Relaxed structures: SrMg3SnN4

In SrMg3SnN4, every Sn atom was replaced by Si or Pb. Each began in the structure of SrMg3SnN4, and the atoms and the lattice relaxed within its symmetry.

SrMg3SnN4 (Cm), relaxed in PBEsol (VASP):
{"group": "Cm", "cell": {"a": 12.09, "b": 3.445, "c": 8.522, "beta": 134.47}, "sites": [["Mg", "2a", 0.1747, 0, 0.8386], ["Mg", "2a", 0.3031, 0.5, 0.1855], ["Mg", "2a", 0.3673, 0, 0.553], ["N", "2a", 0.0873, 0.5, 0.8565], ["N", "2a", 0.2349, 0, 0.6618], ["N", "2a", 0.2445, 0.5, 0.3601], ["N", "2a", 0.3987, 0, 0.1826], ["Sn", "2a", 0.128, 0.5, 0.4586], ["Sr", "2a", 0.0002, 0, 0.0005]]}

SrMg3SnN4 (Cm), relaxed in MS-PBEl (VASP):
{"group": "Cm", "cell": {"a": 12.137, "b": 3.48, "c": 8.587, "beta": 134.2}, "sites": [["Mg", "2a", 0.1321, 0.5, 0.4439], ["Mg", "2a", 0.1964, 0, 0.8154], ["Mg", "2a", 0.3279, 0.5, 0.1641], ["N", "2a", 0.1015, 0.5, 0.8208], ["N", "2a", 0.2509, 0, 0.6346], ["N", "2a", 0.2679, 0.5, 0.3412], ["N", "2a", 0.4123, 0, 0.1425], ["Sn", "2a", 0.3723, 0, 0.543], ["Sr", "2a", 0.0002, 0, 0.9972]]}

SrMg3SnN4 (Cm), relaxed in LAK (VASP):
{"group": "Cm", "cell": {"a": 12.116, "b": 3.469, "c": 8.558, "beta": 134.35}, "sites": [["Mg", "2a", 0.1321, 0.5, 0.4454], ["Mg", "2a", 0.1989, 0, 0.8173], ["Mg", "2a", 0.3237, 0.5, 0.1583], ["N", "2a", 0.1021, 0.5, 0.8168], ["N", "2a", 0.2511, 0, 0.6346], ["N", "2a", 0.2682, 0.5, 0.341], ["N", "2a", 0.4121, 0, 0.1454], ["Sn", "2a", 0.3719, 0, 0.5423], ["Sr", "2a", 0.0014, 0, 0.0016]]}

SrMg3SnN4 (Cm), relaxed in WC (SIESTA):
{"group": "Cm", "cell": {"a": 12.2, "b": 3.458, "c": 8.594, "beta": 134.47}, "sites": [["Mg", "2a", 0.1726, 0, 0.8356], ["Mg", "2a", 0.3031, 0.5, 0.1853], ["Mg", "2a", 0.3674, 0, 0.5536], ["N", "2a", 0.0866, 0.5, 0.8573], ["N", "2a", 0.2388, 0, 0.6665], ["N", "2a", 0.2427, 0.5, 0.3573], ["N", "2a", 0.3988, 0, 0.1801], ["Sn", "2a", 0.1277, 0.5, 0.4589], ["Sr", "2a", 0.0007, 0, 0.0028]]}

SrMg3SiN4 (Cm), relaxed in PBEsol (VASP):
{"group": "Cm", "cell": {"a": 11.586, "b": 3.293, "c": 8.271, "beta": 134.23}, "sites": [["Mg", "2a", 0.1334, 0.5, 0.4302], ["Mg", "2a", 0.1772, 0, 0.7899], ["Mg", "2a", 0.3243, 0.5, 0.1655], ["N", "2a", 0.0783, 0.5, 0.8069], ["N", "2a", 0.259, 0, 0.6299], ["N", "2a", 0.3155, 0.5, 0.4103], ["N", "2a", 0.4072, 0, 0.1253], ["Si", "2a", 0.3755, 0, 0.5653], ["Sr", "2a", 0.4911, 0.5, 0.9795]]}

SrMg3SiN4 (Cm), relaxed in MS-PBEl (VASP):
{"group": "Cm", "cell": {"a": 11.669, "b": 3.32, "c": 8.338, "beta": 134.31}, "sites": [["Mg", "2a", 0.134, 0.5, 0.4309], ["Mg", "2a", 0.1776, 0, 0.7905], ["Mg", "2a", 0.3258, 0.5, 0.1674], ["N", "2a", 0.077, 0.5, 0.803], ["N", "2a", 0.2588, 0, 0.6289], ["N", "2a", 0.3132, 0.5, 0.4079], ["N", "2a", 0.4069, 0, 0.1269], ["Si", "2a", 0.3747, 0, 0.565], ["Sr", "2a", 0.4933, 0.5, 0.9823]]}

SrMg3PbN4 (Cm), relaxed in PBEsol (VASP):
{"group": "Cm", "cell": {"a": 12.179, "b": 3.49, "c": 8.601, "beta": 134.15}, "sites": [["Mg", "2a", 0.133, 0.5, 0.4471], ["Mg", "2a", 0.2021, 0, 0.822], ["Mg", "2a", 0.3274, 0.5, 0.1645], ["N", "2a", 0.1098, 0.5, 0.827], ["N", "2a", 0.2496, 0.5, 0.3175], ["N", "2a", 0.251, 0, 0.6383], ["N", "2a", 0.4132, 0, 0.1475], ["Pb", "2a", 0.3745, 0, 0.5379], ["Sr", "2a", 0.0009, 0, 0.001]]}

SrMg3PbN4 (Cm), relaxed in MS-PBEl (VASP):
{"group": "Cm", "cell": {"a": 12.132, "b": 3.523, "c": 8.659, "beta": 133.19}, "sites": [["Mg", "2a", 0.1295, 0.5, 0.4387], ["Mg", "2a", 0.2012, 0, 0.8235], ["Mg", "2a", 0.3334, 0.5, 0.1688], ["N", "2a", 0.1085, 0.5, 0.8371], ["N", "2a", 0.2358, 0, 0.6219], ["N", "2a", 0.2577, 0.5, 0.3255], ["N", "2a", 0.4128, 0, 0.1407], ["Pb", "2a", 0.3756, 0, 0.5439], ["Sr", "2a", 0.0069, 0, 0.0026]]}

SrMg3PbN4 (Cm), relaxed in LAK (VASP):
{"group": "Cm", "cell": {"a": 11.828, "b": 3.539, "c": 8.559, "beta": 131.02}, "sites": [["Mg", "2a", 0.1176, 0.5, 0.4232], ["Mg", "2a", 0.2031, 0, 0.8228], ["Mg", "2a", 0.3353, 0.5, 0.163], ["N", "2a", 0.1075, 0.5, 0.8477], ["N", "2a", 0.2024, 0, 0.5844], ["N", "2a", 0.2705, 0.5, 0.3389], ["N", "2a", 0.4105, 0, 0.1265], ["Pb", "2a", 0.3763, 0, 0.5586], ["Sr", "2a", 0.0384, 0, 0.0377]]}

SrMg3PbN4 (Cm), relaxed in WC (SIESTA):
{"group": "Cm", "cell": {"a": 12.239, "b": 3.503, "c": 8.662, "beta": 133.84}, "sites": [["Mg", "2a", 0.1322, 0.5, 0.445], ["Mg", "2a", 0.2015, 0, 0.823], ["Mg", "2a", 0.3312, 0.5, 0.1686], ["N", "2a", 0.1088, 0.5, 0.8336], ["N", "2a", 0.2478, 0.5, 0.3144], ["N", "2a", 0.2498, 0, 0.6385], ["N", "2a", 0.4142, 0, 0.1451], ["Pb", "2a", 0.3751, 0, 0.5378], ["Sr", "2a", 0.0008, 0, 0.9968]]}
